Relaxed structures: Fm-3m Rb2O(111) on P63/mmc MoSe2(0001)

4 cells of Rb2O(111) on 9 of MoSe2(0001), with [1-10] along [11-20]; the film is strained by +4.7% and +4.7% in the plane and −5.4% along its normal. The learned potential PET-MAD placed the film on the substrate, for up to three pairs of terminations. DFT then relaxed up to 6 Å on each side of the interface, with the rest of the substrate held and the rest of the film rigid, and the same atoms of each slab alone.

The interface (36 Mo, 20 O, 40 Rb and 72 Se atoms), relaxed in r2SCAN+rVV10:
168
Lattice="9.9299 0 0 -4.9649 8.5995 0 0 0 57.6" pbc="T T F"
Se 1.66 0.955 7.258
Se 4.97 0.955 7.258
Se 8.28 0.955 7.258
Se 0.005 3.822 7.258
Se 3.315 3.822 7.258
Se 6.625 3.822 7.258
Se -1.65 6.688 7.258
Se 1.66 6.688 7.258
Se 4.97 6.688 7.258
Mo 0.003 1.91 8.913
Mo 3.313 1.91 8.913
Mo 6.623 1.91 8.913
Mo -1.652 4.777 8.913
Mo 1.658 4.777 8.913
Mo 4.968 4.777 8.913
Mo -3.307 7.643 8.913
Mo 0.003 7.643 8.913
Mo 3.313 7.643 8.913
Se 1.657 0.954 10.562
Se 4.967 0.954 10.562
Se 8.277 0.954 10.562
Se 0.002 3.82 10.562
Se 3.312 3.82 10.562
Se 6.622 3.82 10.562
Se -1.653 6.687 10.562
Se 1.657 6.687 10.562
Se 4.967 6.687 10.562
Se 0 1.911 13.847
Se 3.31 1.911 13.847
Se 6.62 1.911 13.847
Se -1.655 4.777 13.847
Se 1.655 4.777 13.847
Se 4.965 4.777 13.847
Se -3.31 7.644 13.847
Se 0 7.644 13.847
Se 3.31 7.644 13.847
Mo 1.655 0.956 15.506
Mo 4.965 0.956 15.506
Mo 8.275 0.956 15.506
Mo 0 3.822 15.506
Mo 3.31 3.822 15.506
Mo 6.62 3.822 15.506
Mo -1.655 6.689 15.506
Mo 1.655 6.689 15.506
Mo 4.965 6.689 15.506
Se 0 1.911 17.165
Se 3.31 1.911 17.165
Se 6.62 1.911 17.165
Se -1.655 4.777 17.165
Se 1.655 4.777 17.165
Se 4.965 4.777 17.165
Se -3.31 7.644 17.165
Se 0 7.644 17.165
Se 3.31 7.644 17.165
Se 1.655 0.956 20.41
Se 4.965 0.956 20.41
Se 8.275 0.956 20.41
Se 0 3.822 20.41
Se 3.31 3.822 20.41
Se 6.62 3.822 20.41
Se -1.655 6.689 20.41
Se 1.655 6.689 20.41
Se 4.965 6.689 20.41
Mo 0 1.911 22.069
Mo 3.31 1.911 22.069
Mo 6.62 1.911 22.069
Mo -1.655 4.777 22.069
Mo 1.655 4.777 22.069
Mo 4.965 4.777 22.069
Mo -3.31 7.644 22.069
Mo 0 7.644 22.069
Mo 3.31 7.644 22.069
Se 1.655 0.956 23.728
Se 4.965 0.956 23.728
Se 8.275 0.956 23.728
Se 0 3.822 23.728
Se 3.31 3.822 23.728
Se 6.62 3.822 23.728
Se -1.655 6.689 23.728
Se 1.655 6.689 23.728
Se 4.965 6.689 23.728
Se 0.002 1.892 26.953
Se 3.304 1.894 26.968
Se 6.609 1.89 26.953
Se -1.661 4.77 26.953
Se 1.656 4.766 26.955
Se 4.954 4.764 26.955
Se -3.313 7.628 26.967
Se -0.005 7.629 26.968
Se 3.306 7.621 26.955
Mo 1.651 0.938 28.626
Mo 4.957 0.939 28.626
Mo 8.272 0.933 28.606
Mo 0 3.811 28.605
Mo 3.304 3.81 28.622
Mo 6.609 3.808 28.606
Mo -1.659 6.675 28.627
Mo 1.654 6.671 28.622
Mo 4.957 6.67 28.622
Se -0.017 1.906 30.253
Se 3.302 1.901 30.288
Se 6.631 1.9 30.253
Se -1.663 4.745 30.253
Se 1.644 4.76 30.278
Se 4.965 4.757 30.278
Se -3.319 7.623 30.288
Se 0.002 7.628 30.288
Se 3.307 7.634 30.278
Rb 0.91 1 33.409
Rb 5.36 1.565 33.405
Rb 3.307 5.705 33.427
Rb -1.331 6.021 33.405
O -1.662 8.589 34.571
O 5.527 4.098 34.656
O 0.777 4.593 34.655
O 3.592 8.484 34.663
Rb 8.265 2.855 35.149
Rb 3.075 2.918 35.445
Rb 5.83 6.934 35.438
Rb 1.002 7.314 35.434
Rb 8.369 0.04 37.333
Rb 5.774 4.178 37.325
Rb 0.725 4.357 37.326
Rb -1.659 8.583 37.281
O 3.304 2.856 38.216
O 8.269 2.856 38.216
O 0.821 7.156 38.216
O 5.786 7.156 38.216
Rb 0.82 1.424 39.115
Rb 5.785 1.424 39.115
Rb -1.662 5.723 39.115
Rb 3.303 5.723 39.115
Rb 3.302 2.857 40.985
Rb 8.267 2.857 40.985
Rb 0.82 7.157 40.985
Rb 5.785 7.157 40.985
O 0.821 1.423 41.879
O 5.786 1.423 41.879
O -1.661 5.723 41.879
O 3.304 5.723 41.879
Rb 0.82 4.29 42.778
Rb 5.785 4.29 42.778
Rb -1.662 8.59 42.778
Rb 3.303 8.59 42.778
Rb 0.82 1.424 44.648
Rb 5.785 1.424 44.648
Rb -1.663 5.724 44.648
Rb 3.302 5.724 44.648
O 0.821 4.289 45.542
O 5.786 4.289 45.542
O -1.661 8.589 45.542
O 3.304 8.589 45.542
Rb 3.301 2.855 46.44
Rb 8.266 2.855 46.44
Rb 0.819 7.155 46.44
Rb 5.784 7.155 46.44
Rb 0.822 4.288 48.338
Rb 5.787 4.288 48.338
Rb -1.66 8.588 48.338
Rb 3.305 8.588 48.338
O 3.29 2.855 49.224
O 8.255 2.855 49.224
O 0.807 7.154 49.224
O 5.772 7.154 49.224
Rb 0.825 1.419 50.304
Rb 5.79 1.419 50.304
Rb -1.657 5.719 50.304
Rb 3.308 5.719 50.304

The strained slab of Fm-3m Rb2O(111) alone (20 O and 40 Rb atoms), relaxed in r2SCAN+rVV10:
60
Lattice="9.9299 0 0 -4.9649 8.5995 0 0 0 30.24" pbc="T T F"
Rb 0.835 1.09 6.767
Rb 5.522 1.553 6.77
Rb 3.296 5.728 6.818
Rb -1.399 5.879 6.763
O -1.662 8.579 7.755
O 5.597 4.114 7.875
O 0.783 4.551 7.872
O 3.545 8.475 7.862
Rb 8.271 2.855 8.627
Rb 3.121 2.905 8.732
Rb 5.84 6.949 8.739
Rb 0.946 7.288 8.742
Rb 5.753 4.195 10.626
Rb 0.762 4.353 10.621
Rb -1.669 8.588 10.559
Rb 3.392 8.598 10.612
O 3.299 2.851 11.498
O 8.264 2.851 11.498
O 0.817 7.151 11.498
O 5.781 7.151 11.498
Rb 0.815 1.419 12.397
Rb 5.78 1.419 12.397
Rb -1.667 5.718 12.397
Rb 3.298 5.718 12.397
Rb 3.297 2.852 14.267
Rb 8.262 2.852 14.267
Rb 0.815 7.152 14.267
Rb 5.78 7.152 14.267
O 0.816 1.418 15.161
O 5.781 1.418 15.161
O -1.666 5.718 15.161
O 3.299 5.718 15.161
Rb 0.815 4.285 16.06
Rb 5.78 4.285 16.06
Rb -1.667 8.585 16.06
Rb 3.298 8.585 16.06
Rb 0.815 1.419 17.93
Rb 5.78 1.419 17.93
Rb -1.668 5.719 17.93
Rb 3.297 5.719 17.93
O 0.816 4.285 18.824
O 5.781 4.285 18.824
O -1.666 8.584 18.824
O 3.299 8.584 18.824
Rb 3.296 2.85 19.722
Rb 8.261 2.85 19.722
Rb 0.814 7.15 19.722
Rb 5.779 7.15 19.722
Rb 0.817 4.284 21.62
Rb 5.782 4.284 21.62
Rb -1.665 8.583 21.62
Rb 3.3 8.583 21.62
O 3.285 2.85 22.506
O 8.25 2.85 22.506
O 0.803 7.15 22.506
O 5.767 7.15 22.506
Rb 0.82 1.415 23.585
Rb 5.785 1.415 23.585
Rb -1.662 5.714 23.585
Rb 3.303 5.714 23.585
